Relaxed crystal structures

MnPt5As (P4/mmm), relaxed in r2SCAN:
{"group": "P4/mmm", "cell": {"a": 3.947, "c": 7.103}, "sites": [["Pt", "1a", 0, 0, 0], ["Pt", "4i", 0, 0.5, 0.2772], ["Mn", "1c", 0.5, 0.5, 0], ["As", "1b", 0, 0, 0.5]]}

LaPt5As (R-3m), relaxed in r2SCAN:
{"group": "R-3m", "cell": {"a": 5.37, "c": 30.357}, "sites": [["La", "3a", 0, 0, 0], ["La", "3b", 0, 0, 0.5], ["Pt", "6c", 0, 0, 0.1652], ["Pt", "6c", 0, 0, 0.3193], ["Pt", "18h", 0.8331, 0.1669, 0.0899], ["As", "6c", 0, 0, 0.398]]}

CaPt5Sn (R-3m), relaxed in r2SCAN:
{"group": "R-3m", "cell": {"a": 5.362, "c": 30.88}, "sites": [["Ca", "3a", 0, 0, 0], ["Ca", "3b", 0, 0, 0.5], ["Pt", "6c", 0, 0, 0.166], ["Pt", "6c", 0, 0, 0.3111], ["Pt", "18h", 0.8348, 0.1652, 0.0942], ["Sn", "6c", 0, 0, 0.3945]]}

NiPt5Be (P4/mmm), relaxed in r2SCAN:
{"group": "P4/mmm", "cell": {"a": 3.844, "c": 6.654}, "sites": [["Pt", "1a", 0, 0, 0], ["Pt", "4i", 0, 0.5, 0.294], ["Ni", "1c", 0.5, 0.5, 0], ["Be", "1b", 0, 0, 0.5]]}

LaPt5Sb (R-3m), relaxed in r2SCAN:
{"group": "R-3m", "cell": {"a": 5.406, "c": 31.199}, "sites": [["La", "3a", 0, 0, 0], ["La", "3b", 0, 0, 0.5], ["Pt", "6c", 0, 0, 0.1654], ["Pt", "6c", 0, 0, 0.3149], ["Pt", "18h", 0.8335, 0.1665, 0.092], ["Sb", "6c", 0, 0, 0.3965]]}

CaPt5Sb (R-3m), relaxed in r2SCAN:
{"group": "R-3m", "cell": {"a": 5.372, "c": 30.704}, "sites": [["Ca", "3a", 0, 0, 0], ["Ca", "3b", 0, 0, 0.5], ["Pt", "6c", 0, 0, 0.1656], ["Pt", "6c", 0, 0, 0.3142], ["Pt", "18h", 0.8342, 0.1658, 0.0925], ["Sb", "6c", 0, 0, 0.3969]]}

YPt5Sb (R-3m), relaxed in r2SCAN:
{"group": "R-3m", "cell": {"a": 5.349, "c": 30.844}, "sites": [["Y", "3a", 0, 0, 0], ["Y", "3b", 0, 0, 0.5], ["Pt", "6c", 0, 0, 0.1657], ["Pt", "6c", 0, 0, 0.3165], ["Pt", "18h", 0.8339, 0.1661, 0.0912], ["Sb", "6c", 0, 0, 0.398]]}

YPt5Bi (R-3m), relaxed in r2SCAN:
{"group": "R-3m", "cell": {"a": 5.397, "c": 31.269}, "sites": [["Y", "3a", 0, 0, 0], ["Y", "3b", 0, 0, 0.5], ["Pt", "6c", 0, 0, 0.1659], ["Pt", "6c", 0, 0, 0.3125], ["Pt", "18h", 0.8341, 0.1659, 0.0937], ["Bi", "6c", 0, 0, 0.3957]]}

LaPt5Bi (R-3m), no spin, relaxed in r2SCAN:
{"group": "R-3m", "cell": {"a": 5.453, "c": 31.571}, "sites": [["La", "3a", 0, 0, 0], ["La", "3b", 0, 0, 0.5], ["Pt", "6c", 0, 0, 0.1656], ["Pt", "6c", 0, 0, 0.3111], ["Pt", "18h", 0.8338, 0.1662, 0.0943], ["Bi", "6c", 0, 0, 0.3946]]}

ThPt5Sb (R-3m), relaxed in r2SCAN:
{"group": "R-3m", "cell": {"a": 5.369, "c": 31.343}, "sites": [["Th", "3a", 0, 0, 0], ["Th", "3b", 0, 0, 0.5], ["Pt", "6c", 0, 0, 0.166], ["Pt", "6c", 0, 0, 0.317], ["Pt", "18h", 0.8338, 0.1662, 0.0914], ["Sb", "6c", 0, 0, 0.3973]]}

ThPt5Sn (R-3m), relaxed in r2SCAN:
{"group": "R-3m", "cell": {"a": 5.371, "c": 31.236}, "sites": [["Th", "3a", 0, 0, 0], ["Th", "3b", 0, 0, 0.5], ["Pt", "6c", 0, 0, 0.1658], ["Pt", "6c", 0, 0, 0.3139], ["Pt", "18h", 0.8339, 0.1661, 0.0926], ["Sn", "6c", 0, 0, 0.396]]}

ThPt5Sn (R-3m), relaxed in PBEsol:
{"group": "R-3m", "cell": {"a": 5.337, "c": 31.01}, "sites": [["Th", "3a", 0, 0, 0], ["Th", "3b", 0, 0, 0.5], ["Pt", "6c", 0, 0, 0.1659], ["Pt", "6c", 0, 0, 0.3132], ["Pt", "18h", 0.8339, 0.1661, 0.0929], ["Sn", "6c", 0, 0, 0.3956]]}

ThPt5Ge (R-3m), relaxed in r2SCAN:
{"group": "R-3m", "cell": {"a": 5.333, "c": 30.4}, "sites": [["Th", "3a", 0, 0, 0], ["Th", "3b", 0, 0, 0.5], ["Pt", "6c", 0, 0, 0.1657], ["Pt", "6c", 0, 0, 0.3188], ["Pt", "18h", 0.8336, 0.1664, 0.0902], ["Ge", "6c", 0, 0, 0.3979]]}

LaPt5Ge (R-3m), relaxed in r2SCAN:
{"group": "R-3m", "cell": {"a": 5.361, "c": 30.414}, "sites": [["La", "3a", 0, 0, 0], ["La", "3b", 0, 0, 0.5], ["Pt", "6c", 0, 0, 0.1656], ["Pt", "6c", 0, 0, 0.3163], ["Pt", "18h", 0.8336, 0.1664, 0.0913], ["Ge", "6c", 0, 0, 0.3962]]}

ThPt5Si (R-3m), relaxed in r2SCAN:
{"group": "R-3m", "cell": {"a": 5.298, "c": 30.261}, "sites": [["Th", "3a", 0, 0, 0], ["Th", "3b", 0, 0, 0.5], ["Pt", "6c", 0, 0, 0.1657], ["Pt", "6c", 0, 0, 0.3214], ["Pt", "18h", 0.8334, 0.1666, 0.0892], ["Si", "6c", 0, 0, 0.3985]]}

ThPt5Ga (R-3m), relaxed in r2SCAN:
{"group": "R-3m", "cell": {"a": 5.321, "c": 30.54}, "sites": [["Th", "3a", 0, 0, 0], ["Th", "3b", 0, 0, 0.5], ["Pt", "6c", 0, 0, 0.1659], ["Pt", "6c", 0, 0, 0.3156], ["Pt", "18h", 0.8337, 0.1663, 0.0915], ["Ga", "6c", 0, 0, 0.3957]]}

ThPt5Ge (R-3), no spin, relaxed in r2SCAN:
{"group": "R-3", "cell": {"a": 5.316, "c": 30.539}, "sites": [["Th", "3a", 0, 0, 0], ["Th", "3b", 0, 0, 0.5], ["Pt", "6c", 0, 0, 0.1661], ["Pt", "6c", 0, 0, 0.3164], ["Pt", "18f", 0.768, 0.0997, 0.0915], ["Ge", "6c", 0, 0, 0.3952]]}

ThPt5Sn (R-3), relaxed in PBEsol:
{"group": "R-3", "cell": {"a": 5.332, "c": 31.103}, "sites": [["Th", "3a", 0, 0, 0], ["Th", "3b", 0, 0, 0.5], ["Pt", "6c", 0, 0, 0.1661], ["Pt", "6c", 0, 0, 0.3118], ["Pt", "18f", 0.7929, 0.1245, 0.0939], ["Sn", "6c", 0, 0, 0.3939]]}
